Relaxed structures: Fm-3m Al(100) on P63mc InN(10-10)

10 cells of Al(100) on 4 of InN(10-10), with [011] along [0001]; the film is strained by +1.7% and +0.7% in the plane and −1.2% along its normal. The learned potential PET-MAD placed the film on the substrate, for up to three pairs of terminations. DFT then relaxed up to 6 Å on each side of the interface, with the rest of the substrate held and the rest of the film rigid, and the same atoms of each slab alone.

The interface (Al60In64N64), relaxed in r2SCAN+rVV10:
188
Lattice="0 5.723 0 -14.1617 0 0 0 0 48" pbc="T T F"
N -12.393 3.538 6.699
N -8.852 3.538 6.699
N -5.312 3.538 6.699
N -1.771 3.538 6.699
In -12.393 5.551 6.987
In -8.853 5.551 6.987
In -5.313 5.551 6.987
In -1.772 5.551 6.987
In -10.621 2.881 7.629
In -7.081 2.881 7.629
In -3.541 2.881 7.629
In 0 2.881 7.629
N -10.623 0.724 7.713
N -7.083 0.724 7.713
N -3.542 0.724 7.713
N -0.002 0.724 7.713
N -10.622 3.559 9.747
N -7.081 3.559 9.747
N -3.541 3.559 9.747
N -0.001 3.559 9.747
In -10.622 5.714 9.815
In -7.082 5.714 9.815
In -3.542 5.714 9.815
In -0.001 5.714 9.815
N -12.393 0.715 10.775
N -8.852 0.715 10.775
N -5.312 0.715 10.775
N -1.772 0.715 10.775
In -12.392 2.888 10.764
In -8.851 2.888 10.764
In -5.311 2.888 10.764
In -1.771 2.888 10.764
In -12.391 0.011 12.82
In -8.851 0.011 12.82
In -5.311 0.011 12.82
In -1.77 0.011 12.82
N -12.391 3.566 12.82
N -8.851 3.566 12.82
N -5.311 3.566 12.82
N -1.77 3.566 12.82
N -10.621 0.705 13.842
N -7.081 0.705 13.842
N -3.54 0.705 13.842
N 0 0.705 13.842
In -10.621 2.872 13.842
In -7.081 2.872 13.842
In -3.54 2.872 13.842
In 0 2.872 13.842
In -10.621 0.011 15.886
In -7.081 0.011 15.886
In -3.54 0.011 15.886
In 0 0.011 15.886
N -10.621 3.566 15.886
N -7.081 3.566 15.886
N -3.54 3.566 15.886
N 0 3.566 15.886
N -12.391 0.705 16.908
N -8.851 0.705 16.908
N -5.311 0.705 16.908
N -1.77 0.705 16.908
In -12.391 2.872 16.908
In -8.851 2.872 16.908
In -5.311 2.872 16.908
In -1.77 2.872 16.908
In -12.391 0.011 18.952
In -8.851 0.011 18.952
In -5.311 0.011 18.952
In -1.77 0.011 18.952
N -12.391 3.566 18.952
N -8.851 3.566 18.952
N -5.311 3.566 18.952
N -1.77 3.566 18.952
N -10.621 0.705 19.974
N -7.081 0.705 19.974
N -3.54 0.705 19.974
N 0 0.705 19.974
In -10.621 2.872 19.974
In -7.081 2.872 19.974
In -3.54 2.872 19.974
In 0 2.872 19.974
In -10.621 0.011 22.018
In -7.081 0.011 22.018
In -3.54 0.011 22.018
In 0 0.011 22.018
N -10.621 3.566 22.018
N -7.081 3.566 22.018
N -3.54 3.566 22.018
N 0 3.566 22.018
N -12.391 0.705 23.04
N -8.851 0.705 23.04
N -5.311 0.705 23.04
N -1.77 0.705 23.04
In -12.391 2.872 23.04
In -8.851 2.872 23.04
In -5.311 2.872 23.04
In -1.77 2.872 23.04
In -12.373 0.016 25.091
In -8.851 0.015 25.098
In -5.329 0.016 25.091
In -1.77 0.012 25.07
N -12.368 3.575 25.074
N -8.851 3.574 25.078
N -5.333 3.575 25.074
N -1.77 3.576 25.061
In -14.156 2.87 26.03
In -3.545 2.87 26.03
N -14.158 0.708 26.101
N -3.543 0.708 26.101
In -10.61 2.873 26.084
In -7.092 2.873 26.084
N -10.604 0.702 26.198
N -7.098 0.702 26.199
N -14.159 3.588 28.037
N -3.542 3.588 28.037
In -3.52 0.02 28.135
In -0.019 0.021 28.135
N -10.597 3.571 28.116
N -7.103 3.571 28.116
In -10.633 0.008 28.241
In -7.068 0.008 28.241
In -12.406 2.945 29.125
In -5.295 2.945 29.125
In -1.77 2.944 29.075
N -1.77 0.726 29.223
N -12.442 0.726 29.254
N -5.259 0.726 29.254
In -8.85 2.967 29.26
N -8.851 0.707 29.67
Al -12.851 0.561 31.094
Al -4.851 0.561 31.094
Al -1.769 0.561 31.087
Al -10.127 0.639 31.248
Al -7.575 0.639 31.248
Al -13.098 3.53 31.633
Al -4.604 3.529 31.633
Al -1.77 3.524 31.642
Al -10.292 3.551 31.581
Al -7.41 3.551 31.582
Al -11.691 2.008 33.334
Al -6.011 2.008 33.334
Al -3.189 1.971 33.281
Al -0.351 1.971 33.281
Al -3.183 5.013 33.326
Al -0.357 5.013 33.326
Al -8.851 2.053 33.362
Al -11.696 4.985 33.38
Al -8.851 4.973 33.383
Al -6.006 4.985 33.381
Al -13.102 0.648 35.345
Al -4.6 0.648 35.345
Al -1.77 0.644 35.334
Al -10.261 0.652 35.347
Al -7.441 0.652 35.347
Al -13.113 3.499 35.318
Al -10.278 3.506 35.331
Al -7.423 3.506 35.332
Al -4.588 3.499 35.318
Al -1.77 3.497 35.303
Al -11.683 2.076 37.307
Al -8.851 2.076 37.307
Al -6.018 2.076 37.307
Al -3.186 2.076 37.307
Al -0.354 2.076 37.307
Al -11.683 4.937 37.307
Al -8.851 4.937 37.307
Al -6.018 4.937 37.307
Al -3.186 4.937 37.307
Al -0.354 4.937 37.307
Al -13.101 0.644 39.301
Al -10.269 0.644 39.301
Al -7.437 0.644 39.301
Al -4.604 0.644 39.301
Al -1.772 0.644 39.301
Al -13.101 3.506 39.301
Al -10.269 3.506 39.301
Al -7.437 3.506 39.301
Al -4.604 3.506 39.301
Al -1.772 3.506 39.301
Al -11.686 2.073 41.312
Al -8.854 2.073 41.312
Al -6.021 2.073 41.312
Al -3.189 2.073 41.312
Al -0.356 2.073 41.312
Al -11.686 4.934 41.312
Al -8.854 4.934 41.312
Al -6.021 4.934 41.312
Al -3.189 4.934 41.312
Al -0.356 4.934 41.312

The strained slab of Fm-3m Al(100) alone (Al60), relaxed in r2SCAN+rVV10:
60
Lattice="0 5.723 0 -14.1617 0 0 0 0 23.04" pbc="T T F"
Al -13.098 0.647 6.508
Al -10.266 0.647 6.509
Al -7.433 0.647 6.508
Al -4.601 0.647 6.508
Al -1.769 0.647 6.508
Al -13.098 3.508 6.508
Al -10.266 3.508 6.509
Al -7.433 3.508 6.508
Al -4.601 3.508 6.508
Al -1.769 3.508 6.508
Al -11.682 2.078 8.506
Al -8.849 2.078 8.506
Al -6.017 2.078 8.506
Al -3.185 2.078 8.505
Al -0.352 2.078 8.506
Al -11.682 4.939 8.506
Al -8.849 4.939 8.506
Al -6.017 4.939 8.505
Al -3.185 4.939 8.505
Al -0.352 4.939 8.506
Al -13.097 0.647 10.534
Al -10.265 0.648 10.534
Al -7.433 0.647 10.534
Al -4.6 0.647 10.534
Al -1.768 0.647 10.533
Al -13.097 3.509 10.533
Al -10.265 3.509 10.534
Al -7.433 3.509 10.534
Al -4.6 3.509 10.533
Al -1.768 3.509 10.533
Al -11.681 2.079 12.52
Al -8.848 2.079 12.52
Al -6.016 2.079 12.52
Al -3.183 2.079 12.52
Al -0.351 2.079 12.52
Al -11.681 4.94 12.52
Al -8.848 4.94 12.52
Al -6.016 4.94 12.52
Al -3.183 4.94 12.52
Al -0.351 4.94 12.52
Al -13.099 0.647 14.514
Al -10.267 0.647 14.514
Al -7.434 0.647 14.514
Al -4.602 0.647 14.514
Al -1.77 0.647 14.514
Al -13.099 3.509 14.514
Al -10.267 3.509 14.514
Al -7.434 3.509 14.514
Al -4.602 3.509 14.514
Al -1.77 3.509 14.514
Al -11.683 2.076 16.525
Al -8.851 2.076 16.525
Al -6.019 2.076 16.525
Al -3.186 2.076 16.525
Al -0.354 2.076 16.525
Al -11.683 4.937 16.525
Al -8.851 4.937 16.525
Al -6.019 4.937 16.525
Al -3.186 4.937 16.525
Al -0.354 4.937 16.525
